Relaxed surfaces of NbSi (Cmcm)

Miller indices refer to the conventional cell with roughly a = 3.5 Å, b = 9.5 Å, c = 3.7 Å. A slab's termination, or an adsorbate's site, needn't be the most stable one. Unless it was free, the lattice is the bulk crystal's, which may come from another functional.

A (100) slab (10 Nb and 10 Si atoms), relaxed in RPBE:
20
Lattice="3.7537 0 0 0 9.4835 0 0 0 21.8598" pbc="T T F"
Si 2.815 3.938 7.218
Si 0.938 5.546 7.218
Nb 2.815 1.265 7.525
Nb 0.938 8.219 7.525
Si 0.938 0.799 9.154
Nb 0.938 3.414 9.173
Nb 2.815 6.069 9.173
Si 2.815 8.685 9.154
Nb 2.815 1.327 10.93
Si 2.815 3.965 10.93
Si 0.938 5.518 10.93
Nb 0.938 8.157 10.93
Si 0.938 0.799 12.706
Nb 0.938 3.414 12.687
Nb 2.815 6.069 12.687
Si 2.815 8.685 12.706
Nb 2.815 1.265 14.335
Nb 0.938 8.219 14.335
Si 2.815 3.938 14.642
Si 0.938 5.546 14.642

A (100) slab with N added as an adsorbate (1 N, 20 Nb and 20 Si atoms), relaxed in RPBE with the first 24 atoms held:
41
Lattice="7.5074 0 0 0 9.4835 0 0 0 21.8598" pbc="T T F"
Si 2.815 3.938 5.968
Si 6.569 3.938 5.968
Si 0.938 5.546 5.968
Si 4.692 5.546 5.968
Nb 2.815 1.265 6.275
Nb 6.569 1.265 6.275
Nb 0.938 8.219 6.275
Nb 4.692 8.219 6.275
Si 0.938 0.799 7.904
Si 4.692 0.799 7.904
Nb 0.938 3.414 7.923
Nb 4.692 3.414 7.923
Nb 2.815 6.069 7.923
Nb 6.569 6.069 7.923
Si 2.815 8.685 7.904
Si 6.569 8.685 7.904
Nb 2.815 1.327 9.68
Nb 6.569 1.327 9.68
Si 2.815 3.965 9.68
Si 6.569 3.965 9.68
Si 0.938 5.518 9.68
Si 4.692 5.518 9.68
Nb 0.938 8.157 9.68
Nb 4.692 8.157 9.68
Si 2.815 8.726 11.297
Nb 0.922 3.401 11.424
Nb 4.709 3.401 11.424
Nb 2.815 6.091 11.419
Nb 6.569 6.057 11.437
Si 0.925 0.778 11.481
Si 4.706 0.778 11.481
Si 6.569 8.666 11.592
Nb 2.815 1.225 13.117
Nb 6.569 1.395 13.055
Nb 1.197 8.176 13.165
Nb 4.434 8.176 13.165
Si 2.815 3.939 13.383
Si 6.569 3.982 13.418
Si 0.96 5.521 13.416
Si 4.671 5.521 13.416
N 2.815 8.95 14.169

A (100) slab with N added as an adsorbate (1 N, 20 Nb and 20 Si atoms), relaxed in RPBE with the first 24 atoms held:
41
Lattice="7.5074 0 0 0 9.4835 0 0 0 21.8598" pbc="T T F"
Si 2.815 3.938 5.968
Si 6.569 3.938 5.968
Si 0.938 5.546 5.968
Si 4.692 5.546 5.968
Nb 2.815 1.265 6.275
Nb 6.569 1.265 6.275
Nb 0.938 8.219 6.275
Nb 4.692 8.219 6.275
Si 0.938 0.799 7.904
Si 4.692 0.799 7.904
Nb 0.938 3.414 7.923
Nb 4.692 3.414 7.923
Nb 2.815 6.069 7.923
Nb 6.569 6.069 7.923
Si 2.815 8.685 7.904
Si 6.569 8.685 7.904
Nb 2.815 1.327 9.68
Nb 6.569 1.327 9.68
Si 2.815 3.965 9.68
Si 6.569 3.965 9.68
Si 0.938 5.518 9.68
Si 4.692 5.518 9.68
Nb 0.938 8.157 9.68
Nb 4.692 8.157 9.68
Si 0.935 0.795 11.425
Nb 0.926 3.41 11.429
Nb 4.728 3.401 11.438
Nb 2.827 6.073 11.429
Nb 6.533 6.082 11.438
Si 2.819 8.688 11.425
Si 4.67 0.77 11.477
Si 6.591 8.714 11.477
Nb 6.539 1.396 13.016
Nb 4.722 8.088 13.016
Nb 2.722 1.231 13.191
Nb 1.031 8.252 13.191
Si 2.807 3.947 13.399
Si 6.578 3.984 13.431
Si 0.947 5.537 13.399
Si 4.683 5.5 13.431
N 1.877 0 14.414
